Relaxed structures from a DFT study of an adlayer of SiH3 on Si-terminated ZrSi2(021) (axes c < a < b)

They can include metastable forms and reference structures, such as a clean host or a free molecule. Learned potentials proposed many of the starting structures, and made any amorphous part.

A slab (H12Si40Zr18), relaxed in rev-vdW-DF2 with the first 30 atoms held:
70
Lattice="9.9472 0 0 -3.7619 9.2084 0 0 0 25" pbc="T T F"
Si 2.498 0.55 6
Si 4.559 3.619 6
Si 6.621 6.689 6
Si 7.399 1.712 6.352
Si -0.487 4.781 6.352
Si 1.575 7.851 6.352
Zr 9.669 0.187 7.045
Zr 1.783 3.256 7.045
Zr 3.845 6.326 7.045
Zr 4.782 1.242 7.301
Zr 6.844 4.311 7.301
Zr -1.041 7.381 7.301
Si -0.833 2.787 7.994
Si 1.229 5.856 7.994
Si 3.291 8.926 7.994
Si 2.007 0.879 8.345
Si 4.068 3.949 8.345
Si 6.13 7.018 8.345
Si 5.917 2.707 9.291
Si -1.969 5.777 9.291
Si 0.093 8.846 9.291
Si 8.756 0.8 9.642
Si 0.871 3.869 9.642
Si 2.932 6.939 9.642
Zr 3.141 2.345 10.335
Zr 5.202 5.414 10.335
Zr -2.683 8.484 10.335
Zr 6.14 0.33 10.591
Zr 8.202 3.4 10.591
Zr 0.316 6.469 10.591
Si 0.503 1.893 11.263
Si 2.563 4.957 11.257
Si 4.632 8.027 11.269
Si 5.438 3.017 11.65
Si -2.446 6.096 11.631
Si -0.383 9.178 11.642
Si 7.268 1.785 12.58
Si -0.619 4.863 12.581
Si 1.439 7.949 12.565
Si 2.26 2.94 13.032
Si 4.325 6.004 13.002
Si -3.556 9.08 13.005
Zr 6.671 4.452 13.589
Zr -1.212 7.492 13.6
Zr 4.577 1.37 13.676
Zr 1.657 5.557 13.826
Zr 3.742 8.629 13.795
Zr -0.391 2.503 13.858
Si 1.922 0.881 14.406
Si 4.023 4.047 14.397
Si 6.025 7.092 14.405
Si -0.894 5.073 14.911
Si 1.237 8.077 14.895
Si 7.144 1.932 14.973
H 4.139 1.547 15.752
H -0.147 2.608 16.02
H 1.651 5.469 15.963
Si 3.025 4.844 16.345
Si 0.781 1.404 16.363
Si 5.475 1.764 16.547
Si 6.323 6.88 16.742
H -0.133 0.365 16.908
H 3.735 5.955 17.034
H 6.373 5.414 17.056
H -2.279 7.454 17.073
H 5.167 3.001 17.336
H 2.624 3.808 17.336
H 5.574 0.576 17.453
H 1.628 1.944 17.466
H 5.307 7.518 17.638

A slab (H15Si41Zr18), relaxed in rev-vdW-DF2 with the first 30 atoms held:
74
Lattice="9.9472 0 0 -3.7619 9.2084 0 0 0 25" pbc="T T F"
Si 2.498 0.55 6
Si 4.559 3.619 6
Si 6.621 6.689 6
Si 7.399 1.712 6.352
Si -0.487 4.781 6.352
Si 1.575 7.851 6.352
Zr 9.669 0.187 7.045
Zr 1.783 3.256 7.045
Zr 3.845 6.326 7.045
Zr 4.782 1.242 7.301
Zr 6.844 4.311 7.301
Zr -1.041 7.381 7.301
Si -0.833 2.787 7.994
Si 1.229 5.856 7.994
Si 3.291 8.926 7.994
Si 2.007 0.879 8.345
Si 4.068 3.949 8.345
Si 6.13 7.018 8.345
Si 5.917 2.707 9.291
Si -1.969 5.777 9.291
Si 0.093 8.846 9.291
Si 8.756 0.8 9.642
Si 0.871 3.869 9.642
Si 2.932 6.939 9.642
Zr 3.141 2.345 10.335
Zr 5.202 5.414 10.335
Zr -2.683 8.484 10.335
Zr 6.14 0.33 10.591
Zr 8.202 3.4 10.591
Zr 0.316 6.469 10.591
Si 0.509 1.886 11.237
Si 2.566 4.949 11.258
Si 4.639 8.036 11.257
Si 5.438 3.023 11.656
Si -2.44 6.105 11.654
Si -0.409 9.186 11.669
Si 7.26 1.786 12.59
Si -0.619 4.859 12.577
Si 1.438 7.923 12.581
Si 2.285 2.913 12.987
Si 4.324 6.02 13.005
Si -3.513 9.088 12.993
Zr 4.586 1.369 13.666
Zr 6.659 4.458 13.652
Zr -1.216 7.537 13.661
Zr -0.342 2.471 13.795
Zr 1.685 5.548 13.836
Zr 3.752 8.629 13.828
Si 3.993 3.998 14.361
Si 6.069 7.099 14.36
Si 1.83 1.028 14.519
Si 7.215 1.961 14.975
Si -0.716 4.971 14.961
Si 1.339 8.074 14.964
H 4.173 1.471 15.729
H 6.218 4.574 15.715
H -1.659 7.613 15.717
H 1.787 5.497 16.002
H 3.92 8.725 15.968
Si 5.218 7.952 16.345
Si 2.887 4.451 16.353
Si 5.504 1.758 16.503
Si 7.545 4.848 16.513
Si -0.361 7.965 16.513
H 2.16 3.284 16.934
H 6.091 8.988 16.973
H -0.765 9.206 17.249
H 5.119 2.974 17.291
H 7.178 6.082 17.279
H 5.676 0.599 17.437
H 3.665 5.161 17.408
H 4.725 6.988 17.367
H 7.675 3.691 17.453
H -0.2 6.819 17.466

A slab (H15Si41Zr18), relaxed in rev-vdW-DF2 with the first 30 atoms held:
74
Lattice="9.9472 0 0 -3.7619 9.2084 0 0 0 25" pbc="T T F"
Si 2.498 0.55 6
Si 4.559 3.619 6
Si 6.621 6.689 6
Si 7.399 1.712 6.352
Si -0.487 4.781 6.352
Si 1.575 7.851 6.352
Zr 9.669 0.187 7.045
Zr 1.783 3.256 7.045
Zr 3.845 6.326 7.045
Zr 4.782 1.242 7.301
Zr 6.844 4.311 7.301
Zr -1.041 7.381 7.301
Si -0.833 2.787 7.994
Si 1.229 5.856 7.994
Si 3.291 8.926 7.994
Si 2.007 0.879 8.345
Si 4.068 3.949 8.345
Si 6.13 7.018 8.345
Si 5.917 2.707 9.291
Si -1.969 5.777 9.291
Si 0.093 8.846 9.291
Si 8.756 0.8 9.642
Si 0.871 3.869 9.642
Si 2.932 6.939 9.642
Zr 3.141 2.345 10.335
Zr 5.202 5.414 10.335
Zr -2.683 8.484 10.335
Zr 6.14 0.33 10.591
Zr 8.202 3.4 10.591
Zr 0.316 6.469 10.591
Si 0.511 1.884 11.261
Si 2.571 4.959 11.251
Si 4.634 8.038 11.261
Si 5.433 3.006 11.639
Si -2.415 6.102 11.648
Si -0.4 9.188 11.658
Si -0.552 4.807 12.55
Si 7.28 1.771 12.567
Si 1.429 7.936 12.59
Si 2.274 2.943 13.002
Si 4.316 6.037 12.981
Si -3.55 9.091 13.004
Zr 6.654 4.454 13.551
Zr 4.559 1.38 13.662
Zr -1.247 7.561 13.675
Zr 1.679 5.571 13.815
Zr -0.378 2.491 13.894
Zr 3.736 8.638 13.857
Si 4.043 4.049 14.334
Si 6.054 7.056 14.379
Si 1.856 1.02 14.454
Si 7.126 1.989 14.921
Si -0.932 5.147 14.886
Si 1.307 8.079 14.987
H -1.739 7.702 15.71
H 4.176 1.559 15.777
H 1.643 5.31 15.929
H 3.898 8.669 16.024
H -0.041 2.404 16.053
Si 2.92 4.493 16.301
Si 5.245 7.963 16.357
Si 5.498 1.88 16.532
Si -0.424 7.994 16.516
Si -0.71 3.69 16.65
H 2.401 3.228 16.897
H 6.115 9.047 16.905
H 2.966 0.046 17.237
H 5.179 3.139 17.28
H 7.999 3.292 17.388
H 3.545 5.332 17.361
H 4.87 7.019 17.448
H 5.688 0.744 17.491
H -0.348 6.848 17.481
H 0.299 4.149 17.655

A slab (H15Si41Zr18), relaxed in rev-vdW-DF2 with the first 30 atoms held:
74
Lattice="9.9472 0 0 -3.7619 9.2084 0 0 0 25" pbc="T T F"
Si 2.498 0.55 6
Si 4.559 3.619 6
Si 6.621 6.689 6
Si 7.399 1.712 6.352
Si -0.487 4.781 6.352
Si 1.575 7.851 6.352
Zr 9.669 0.187 7.045
Zr 1.783 3.256 7.045
Zr 3.845 6.326 7.045
Zr 4.782 1.242 7.301
Zr 6.844 4.311 7.301
Zr -1.041 7.381 7.301
Si -0.833 2.787 7.994
Si 1.229 5.856 7.994
Si 3.291 8.926 7.994
Si 2.007 0.879 8.345
Si 4.068 3.949 8.345
Si 6.13 7.018 8.345
Si 5.917 2.707 9.291
Si -1.969 5.777 9.291
Si 0.093 8.846 9.291
Si 8.756 0.8 9.642
Si 0.871 3.869 9.642
Si 2.932 6.939 9.642
Zr 3.141 2.345 10.335
Zr 5.202 5.414 10.335
Zr -2.683 8.484 10.335
Zr 6.14 0.33 10.591
Zr 8.202 3.4 10.591
Zr 0.316 6.469 10.591
Si 2.568 4.957 11.246
Si 0.507 1.891 11.254
Si 4.631 8.028 11.258
Si -2.445 6.107 11.633
Si 5.438 3.012 11.65
Si -0.373 9.172 11.656
Si 7.277 1.772 12.565
Si -0.622 4.876 12.571
Si 1.451 7.923 12.582
Si 2.28 2.949 13.025
Si 4.336 6.009 12.999
Si -3.546 9.081 13.017
Zr 6.681 4.451 13.58
Zr -1.22 7.505 13.646
Zr 4.592 1.382 13.678
Zr -0.385 2.501 13.824
Zr 1.665 5.548 13.798
Zr 3.765 8.624 13.795
Si 1.926 0.936 14.399
Si 4.03 4.057 14.398
Si 6.043 7.056 14.427
Si 7.176 1.938 14.945
Si -0.901 5.016 14.897
Si 1.395 8.068 14.982
H -1.625 7.664 15.658
H 4.2 1.54 15.778
H 1.52 5.319 15.891
H -0.165 2.624 15.992
Si 0.718 1.391 16.345
Si 2.887 4.71 16.32
Si 5.529 1.868 16.54
Si -0.316 7.822 16.494
H 9.686 0.35 16.754
Si 5.812 6.954 16.792
H 2.462 3.555 17.154
H 5.781 5.516 17.2
H 3.437 5.762 17.209
H 5.202 3.126 17.283
H -0.674 9.023 17.319
H -0.233 6.609 17.368
H -2.919 7.539 17.44
H 4.63 7.653 17.389
H 5.692 0.726 17.495
H 1.462 1.847 17.553

A slab (H15Si41Zr18), relaxed in rev-vdW-DF2 with the first 30 atoms held:
74
Lattice="9.9472 0 0 -3.7619 9.2084 0 0 0 25" pbc="T T F"
Si 2.498 0.55 6
Si 4.559 3.619 6
Si 6.621 6.689 6
Si 7.399 1.712 6.352
Si -0.487 4.781 6.352
Si 1.575 7.851 6.352
Zr 9.669 0.187 7.045
Zr 1.783 3.256 7.045
Zr 3.845 6.326 7.045
Zr 4.782 1.242 7.301
Zr 6.844 4.311 7.301
Zr -1.041 7.381 7.301
Si -0.833 2.787 7.994
Si 1.229 5.856 7.994
Si 3.291 8.926 7.994
Si 2.007 0.879 8.345
Si 4.068 3.949 8.345
Si 6.13 7.018 8.345
Si 5.917 2.707 9.291
Si -1.969 5.777 9.291
Si 0.093 8.846 9.291
Si 8.756 0.8 9.642
Si 0.871 3.869 9.642
Si 2.932 6.939 9.642
Zr 3.141 2.345 10.335
Zr 5.202 5.414 10.335
Zr -2.683 8.484 10.335
Zr 6.14 0.33 10.591
Zr 8.202 3.4 10.591
Zr 0.316 6.469 10.591
Si 0.502 1.878 11.264
Si 2.562 4.952 11.274
Si 4.62 8.013 11.265
Si -0.415 9.18 11.635
Si 5.435 3.026 11.664
Si -2.448 6.098 11.659
Si 7.313 1.795 12.538
Si -0.589 4.868 12.566
Si 1.393 7.975 12.574
Si 4.276 6.078 12.943
Si 2.216 3.007 12.959
Si -3.596 9.144 12.957
Zr 4.495 1.397 13.676
Zr 6.561 4.508 13.699
Zr -1.293 7.561 13.659
Zr -0.442 2.506 13.821
Zr 1.627 5.591 13.85
Zr 3.683 8.649 13.784
Si 1.806 0.975 14.384
Si 3.86 4.054 14.377
Si 5.899 7.151 14.389
Si 6.848 2.006 14.874
Si -0.99 5.056 14.935
Si 1.212 8.129 14.908
H 4.283 1.302 15.795
H 6.33 4.406 15.804
H -1.492 7.437 15.778
H -0.119 2.229 15.901
H 1.963 5.343 15.931
Si 3.864 2.736 16.281
Si 5.862 5.837 16.287
Si -1.875 8.871 16.291
Si 8.418 1.923 16.522
Si 0.554 5.293 16.617
H 2.564 2.538 16.994
H 4.546 5.627 16.967
H -3.144 8.654 17.047
H 8.586 0.614 17.22
H 4.941 3.02 17.28
H 6.912 6.129 17.309
H -0.774 9.157 17.258
H 0.457 6.535 17.447
H 8.223 3.02 17.524
H 0.709 4.099 17.503

A slab (H18Si42Zr18), relaxed in rev-vdW-DF2 with the first 30 atoms held:
78
Lattice="9.9472 0 0 -3.7619 9.2084 0 0 0 25" pbc="T T F"
Si 2.498 0.55 6
Si 4.559 3.619 6
Si 6.621 6.689 6
Si 7.399 1.712 6.352
Si -0.487 4.781 6.352
Si 1.575 7.851 6.352
Zr 9.669 0.187 7.045
Zr 1.783 3.256 7.045
Zr 3.845 6.326 7.045
Zr 4.782 1.242 7.301
Zr 6.844 4.311 7.301
Zr -1.041 7.381 7.301
Si -0.833 2.787 7.994
Si 1.229 5.856 7.994
Si 3.291 8.926 7.994
Si 2.007 0.879 8.345
Si 4.068 3.949 8.345
Si 6.13 7.018 8.345
Si 5.917 2.707 9.291
Si -1.969 5.777 9.291
Si 0.093 8.846 9.291
Si 8.756 0.8 9.642
Si 0.871 3.869 9.642
Si 2.932 6.939 9.642
Zr 3.141 2.345 10.335
Zr 5.202 5.414 10.335
Zr -2.683 8.484 10.335
Zr 6.14 0.33 10.591
Zr 8.202 3.4 10.591
Zr 0.316 6.469 10.591
Si 0.502 1.878 11.267
Si 2.564 4.947 11.267
Si 4.625 8.016 11.267
Si 5.434 3.025 11.651
Si -2.452 6.094 11.651
Si -0.39 9.164 11.651
Si 7.3 1.797 12.551
Si -0.585 4.867 12.551
Si 1.476 7.936 12.551
Si 2.211 3.008 12.958
Si 4.273 6.077 12.958
Si -3.613 9.147 12.958
Zr 4.489 1.429 13.662
Zr 6.551 4.497 13.662
Zr -1.335 7.567 13.662
Zr -0.452 2.513 13.82
Zr 1.61 5.583 13.82
Zr 3.672 8.652 13.82
Si 1.785 0.987 14.377
Si 3.847 4.057 14.377
Si 5.909 7.126 14.377
Si 6.867 2 14.904
Si -1.018 5.07 14.904
Si 1.044 8.14 14.904
H 4.254 1.315 15.782
H 6.317 4.384 15.782
H -1.569 7.454 15.782
H -0.106 2.407 15.889
H 1.956 5.474 15.889
H 4.018 8.545 15.89
Si 3.842 2.747 16.283
Si 5.905 5.816 16.282
Si -1.981 8.885 16.282
Si 8.43 2.226 16.559
Si 0.545 5.295 16.56
Si 2.606 8.365 16.56
H 2.538 2.536 16.983
H 4.602 5.606 16.984
H -3.285 8.675 16.983
H 4.911 3.016 17.293
H 6.975 6.086 17.292
H -0.912 9.155 17.293
H 6.173 0.377 17.406
H 8.668 1.041 17.438
H 8.233 3.446 17.405
H 0.781 4.11 17.438
H 0.349 6.515 17.406
H 2.843 7.179 17.438

A slab (H18Si42Zr18), relaxed in rev-vdW-DF2 with the first 30 atoms held:
78
Lattice="9.9472 0 0 -3.7619 9.2084 0 0 0 25" pbc="T T F"
Si 2.498 0.55 6
Si 4.559 3.619 6
Si 6.621 6.689 6
Si 7.399 1.712 6.352
Si -0.487 4.781 6.352
Si 1.575 7.851 6.352
Zr 9.669 0.187 7.045
Zr 1.783 3.256 7.045
Zr 3.845 6.326 7.045
Zr 4.782 1.242 7.301
Zr 6.844 4.311 7.301
Zr -1.041 7.381 7.301
Si -0.833 2.787 7.994
Si 1.229 5.856 7.994
Si 3.291 8.926 7.994
Si 2.007 0.879 8.345
Si 4.068 3.949 8.345
Si 6.13 7.018 8.345
Si 5.917 2.707 9.291
Si -1.969 5.777 9.291
Si 0.093 8.846 9.291
Si 8.756 0.8 9.642
Si 0.871 3.869 9.642
Si 2.932 6.939 9.642
Zr 3.141 2.345 10.335
Zr 5.202 5.414 10.335
Zr -2.683 8.484 10.335
Zr 6.14 0.33 10.591
Zr 8.202 3.4 10.591
Zr 0.316 6.469 10.591
Si 0.508 1.889 11.251
Si 2.57 4.958 11.251
Si 4.631 8.027 11.25
Si 5.452 3.022 11.65
Si -2.433 6.091 11.65
Si -0.371 9.16 11.65
Si 7.292 1.766 12.556
Si -0.593 4.835 12.556
Si 1.469 7.905 12.556
Si 2.288 2.951 12.993
Si 4.35 6.02 12.993
Si -3.535 9.09 12.993
Zr 4.614 1.376 13.65
Zr 6.676 4.446 13.65
Zr -1.209 7.515 13.65
Zr -0.371 2.49 13.819
Zr 1.691 5.559 13.819
Zr 3.753 8.629 13.819
Si 1.962 0.943 14.369
Si 4.024 4.013 14.368
Si 6.085 7.082 14.368
Si 7.163 1.936 14.933
Si -0.722 5.006 14.933
Si 1.34 8.074 14.933
H 4.187 1.444 15.725
H 6.25 4.511 15.725
H -1.636 7.582 15.726
H -0.219 2.488 15.992
H 1.84 5.55 15.994
H 3.903 8.622 15.993
Si 0.76 1.319 16.312
Si 2.826 4.387 16.312
Si 4.886 7.457 16.312
H 9.815 0.158 16.525
Si 5.514 1.722 16.514
H 1.941 3.221 16.529
Si 7.576 4.791 16.514
H 3.998 6.294 16.529
Si -0.309 7.862 16.514
H 5.127 2.925 17.319
H 7.189 5.994 17.319
H -0.696 9.065 17.319
H 5.686 0.546 17.424
H 7.749 3.615 17.424
H -0.137 6.686 17.425
H 1.323 1.643 17.654
H 3.39 4.714 17.653
H 5.453 7.784 17.652

A slab (H18Si42Zr18), relaxed in rev-vdW-DF2 with the first 30 atoms held:
78
Lattice="9.9472 0 0 -3.7619 9.2084 0 0 0 25" pbc="T T F"
Si 2.498 0.55 6
Si 4.559 3.619 6
Si 6.621 6.689 6
Si 7.399 1.712 6.352
Si -0.487 4.781 6.352
Si 1.575 7.851 6.352
Zr 9.669 0.187 7.045
Zr 1.783 3.256 7.045
Zr 3.845 6.326 7.045
Zr 4.782 1.242 7.301
Zr 6.844 4.311 7.301
Zr -1.041 7.381 7.301
Si -0.833 2.787 7.994
Si 1.229 5.856 7.994
Si 3.291 8.926 7.994
Si 2.007 0.879 8.345
Si 4.068 3.949 8.345
Si 6.13 7.018 8.345
Si 5.917 2.707 9.291
Si -1.969 5.777 9.291
Si 0.093 8.846 9.291
Si 8.756 0.8 9.642
Si 0.871 3.869 9.642
Si 2.932 6.939 9.642
Zr 3.141 2.345 10.335
Zr 5.202 5.414 10.335
Zr -2.683 8.484 10.335
Zr 6.14 0.33 10.591
Zr 8.202 3.4 10.591
Zr 0.316 6.469 10.591
Si 0.508 1.888 11.25
Si 4.631 8.028 11.25
Si 2.57 4.958 11.251
Si -0.37 9.161 11.65
Si 5.453 3.022 11.65
Si -2.432 6.092 11.65
Si 7.289 1.762 12.555
Si -0.596 4.831 12.555
Si 1.465 7.9 12.556
Si 2.276 2.931 12.992
Si 4.336 6.001 12.993
Si -3.549 9.07 12.991
Zr 4.613 1.375 13.65
Zr -1.211 7.515 13.649
Zr 6.674 4.446 13.651
Zr -0.378 2.481 13.818
Zr 1.683 5.549 13.819
Zr 3.745 8.62 13.818
Si 1.952 0.931 14.365
Si 4.013 4 14.368
Si 6.075 7.072 14.366
Si 7.168 1.94 14.93
Si -0.72 5.009 14.93
Si 1.344 8.076 14.931
H 4.203 1.465 15.73
H 6.262 4.539 15.731
H -1.623 7.605 15.729
H -0.25 2.47 15.99
H 1.811 5.537 15.993
H 3.871 8.609 15.992
Si 1.18 1.939 16.301
Si 3.241 5.007 16.305
Si 5.301 8.079 16.304
H 9.86 0.108 16.484
Si 5.528 1.744 16.518
H 1.978 3.175 16.48
Si 7.586 4.818 16.519
H 4.037 6.244 16.486
Si -0.299 7.884 16.517
H 5.154 2.95 17.321
H 7.214 6.026 17.32
H -0.672 9.092 17.317
H 5.697 0.567 17.428
H 7.755 3.642 17.431
H -0.131 6.709 17.43
H 1.071 1.327 17.657
H 3.134 4.393 17.66
H 5.191 7.469 17.66

A slab (H18Si42Zr18), relaxed in rev-vdW-DF2 with the first 30 atoms held:
78
Lattice="9.9472 0 0 -3.7619 9.2084 0 0 0 25" pbc="T T F"
Si 2.498 0.55 6
Si 4.559 3.619 6
Si 6.621 6.689 6
Si 7.399 1.712 6.352
Si -0.487 4.781 6.352
Si 1.575 7.851 6.352
Zr 9.669 0.187 7.045
Zr 1.783 3.256 7.045
Zr 3.845 6.326 7.045
Zr 4.782 1.242 7.301
Zr 6.844 4.311 7.301
Zr -1.041 7.381 7.301
Si -0.833 2.787 7.994
Si 1.229 5.856 7.994
Si 3.291 8.926 7.994
Si 2.007 0.879 8.345
Si 4.068 3.949 8.345
Si 6.13 7.018 8.345
Si 5.917 2.707 9.291
Si -1.969 5.777 9.291
Si 0.093 8.846 9.291
Si 8.756 0.8 9.642
Si 0.871 3.869 9.642
Si 2.932 6.939 9.642
Zr 3.141 2.345 10.335
Zr 5.202 5.414 10.335
Zr -2.683 8.484 10.335
Zr 6.14 0.33 10.591
Zr 8.202 3.4 10.591
Zr 0.316 6.469 10.591
Si 0.508 1.895 11.267
Si 2.581 4.961 11.273
Si 4.628 8.026 11.268
Si -2.457 6.081 11.636
Si -0.379 9.178 11.636
Si 5.441 3.033 11.656
Si 7.298 1.789 12.551
Si -0.593 4.853 12.559
Si 1.465 7.926 12.564
Si 2.174 2.928 12.969
Si 4.273 6.036 13.021
Si -3.647 9.068 12.984
Zr -1.313 7.544 13.549
Zr 4.495 1.413 13.646
Zr 6.561 4.491 13.675
Zr -0.446 2.501 13.826
Zr 1.625 5.557 13.805
Zr 3.666 8.643 13.824
Si 1.82 0.979 14.354
Si 3.887 4.075 14.366
Si 6.014 7.18 14.461
Si 6.853 1.974 14.898
Si -1.036 5.115 14.91
Si 0.958 8.094 14.91
H 4.471 1.552 15.78
H 6.539 4.716 15.826
H -0.136 2.343 15.911
H 1.97 5.396 15.87
H 3.956 8.548 15.879
Si 2.997 1.371 16.289
Si 5.069 4.442 16.314
Si 0.561 5.233 16.549
Si 2.56 8.306 16.538
Si 8.393 2.233 16.569
Si 6.438 7.735 16.728
H -3.054 9.154 16.793
H 2.694 2.631 17.042
H 4.711 5.643 17.12
H 3.155 0.232 17.24
H 5.26 3.279 17.232
H -2.421 6.864 17.287
H 6.117 0.304 17.404
H 8.212 3.487 17.37
H 0.777 4.022 17.395
H 0.42 6.436 17.429
H 2.813 7.108 17.389
H 8.567 1.076 17.494
H 5.268 7.65 17.658

A slab (H21Si43Zr18), relaxed in rev-vdW-DF2 with the first 30 atoms held:
82
Lattice="9.9472 0 0 -3.7619 9.2084 0 0 0 25" pbc="T T F"
Si 2.498 0.55 6
Si 4.559 3.619 6
Si 6.621 6.689 6
Si 7.399 1.712 6.352
Si -0.487 4.781 6.352
Si 1.575 7.851 6.352
Zr 9.669 0.187 7.045
Zr 1.783 3.256 7.045
Zr 3.845 6.326 7.045
Zr 4.782 1.242 7.301
Zr 6.844 4.311 7.301
Zr -1.041 7.381 7.301
Si -0.833 2.787 7.994
Si 1.229 5.856 7.994
Si 3.291 8.926 7.994
Si 2.007 0.879 8.345
Si 4.068 3.949 8.345
Si 6.13 7.018 8.345
Si 5.917 2.707 9.291
Si -1.969 5.777 9.291
Si 0.093 8.846 9.291
Si 8.756 0.8 9.642
Si 0.871 3.869 9.642
Si 2.932 6.939 9.642
Zr 3.141 2.345 10.335
Zr 5.202 5.414 10.335
Zr -2.683 8.484 10.335
Zr 6.14 0.33 10.591
Zr 8.202 3.4 10.591
Zr 0.316 6.469 10.591
Si 0.511 1.888 11.249
Si 4.623 8.034 11.245
Si 2.563 4.963 11.251
Si -2.419 6.093 11.641
Si 5.447 3.013 11.651
Si -0.351 9.154 11.656
Si 7.292 1.768 12.561
Si -0.59 4.838 12.56
Si 1.45 7.915 12.589
Si 2.284 2.938 12.991
Si 4.317 6.028 12.952
Si -3.55 9.106 12.976
Zr 6.676 4.447 13.619
Zr 4.615 1.357 13.684
Zr -1.199 7.535 13.7
Zr -0.385 2.511 13.821
Zr 3.728 8.627 13.836
Zr 1.682 5.544 13.856
Si 4.046 4.021 14.302
Si 6.068 7.064 14.296
Si 1.935 0.959 14.388
Si 7.156 1.922 14.937
Si -0.753 5.045 14.943
Si 1.408 7.962 15.282
H -1.965 7.661 15.573
H 4.161 1.473 15.746
H 6.232 4.492 15.662
H -0.189 2.622 15.96
H 1.708 5.247 15.978
H 4.011 8.665 15.956
Si 0.705 1.399 16.322
Si 2.901 4.29 16.276
Si 4.948 7.457 16.266
Si -0.642 7.944 16.426
H 9.695 0.289 16.527
Si 5.476 1.885 16.496
H 2.263 2.979 16.534
Si 7.534 4.761 16.493
H 4.016 6.327 16.503
H 5.088 3.166 17.161
H -0.985 9.197 17.165
H 7.072 5.926 17.311
H 7.717 3.576 17.389
H -0.68 6.815 17.411
H 5.63 0.877 17.579
H 3.443 4.747 17.581
H 5.582 7.771 17.577
H 1.197 1.736 17.688
Si 1.779 7.693 17.808
H 3.145 8.208 18.141
H 1.719 6.243 18.166
H 0.842 8.395 18.744

A slab (H21Si43Zr18), relaxed in rev-vdW-DF2 with the first 30 atoms held:
82
Lattice="9.9472 0 0 -3.7619 9.2084 0 0 0 25" pbc="T T F"
Si 2.498 0.55 6
Si 4.559 3.619 6
Si 6.621 6.689 6
Si 7.399 1.712 6.352
Si -0.487 4.781 6.352
Si 1.575 7.851 6.352
Zr 9.669 0.187 7.045
Zr 1.783 3.256 7.045
Zr 3.845 6.326 7.045
Zr 4.782 1.242 7.301
Zr 6.844 4.311 7.301
Zr -1.041 7.381 7.301
Si -0.833 2.787 7.994
Si 1.229 5.856 7.994
Si 3.291 8.926 7.994
Si 2.007 0.879 8.345
Si 4.068 3.949 8.345
Si 6.13 7.018 8.345
Si 5.917 2.707 9.291
Si -1.969 5.777 9.291
Si 0.093 8.846 9.291
Si 8.756 0.8 9.642
Si 0.871 3.869 9.642
Si 2.932 6.939 9.642
Zr 3.141 2.345 10.335
Zr 5.202 5.414 10.335
Zr -2.683 8.484 10.335
Zr 6.14 0.33 10.591
Zr 8.202 3.4 10.591
Zr 0.316 6.469 10.591
Si 4.623 8.025 11.246
Si 0.506 1.89 11.252
Si 2.569 4.957 11.254
Si -2.435 6.097 11.642
Si -0.352 9.153 11.645
Si 5.449 3.019 11.653
Si 7.279 1.765 12.563
Si -0.617 4.861 12.593
Si 1.454 7.905 12.595
Si 2.262 2.921 12.99
Si 4.355 6.011 13.011
Si -3.574 9.085 12.976
Zr 6.685 4.448 13.635
Zr -1.204 7.559 13.65
Zr 4.608 1.338 13.676
Zr -0.385 2.501 13.822
Zr 1.697 5.548 13.837
Zr 3.704 8.595 13.812
Si 4.035 3.959 14.311
Si 1.921 0.906 14.399
Si 6.101 7.106 14.398
Si 7.175 1.91 14.926
Si -0.725 5.127 14.976
Si 1.209 8.004 15.127
H 4.182 1.424 15.736
H 6.279 4.458 15.67
H -0.223 2.63 15.94
H 1.942 5.513 15.929
H 3.746 8.351 15.877
Si 1.125 1.948 16.323
Si 3.348 4.941 16.266
Si 5.248 8.138 16.309
H 4.244 6.109 16.434
Si -1.326 8.07 16.398
H 9.369 0.358 16.469
Si 5.504 1.802 16.492
Si 7.565 4.74 16.522
H 2.022 3.103 16.559
H 3.012 0.116 17.011
H -2.717 8.127 17.026
H 5.125 3.057 17.211
H 7.792 3.511 17.348
H -0.787 6.973 17.292
H 7.04 5.83 17.393
H 5.743 0.739 17.505
H 0.838 1.34 17.648
H 3.174 4.349 17.619
Si 1.431 7.547 17.583
H 5.098 7.519 17.652
H 2.896 7.72 17.835
H 1.146 6.111 17.897
H 0.752 8.384 18.613
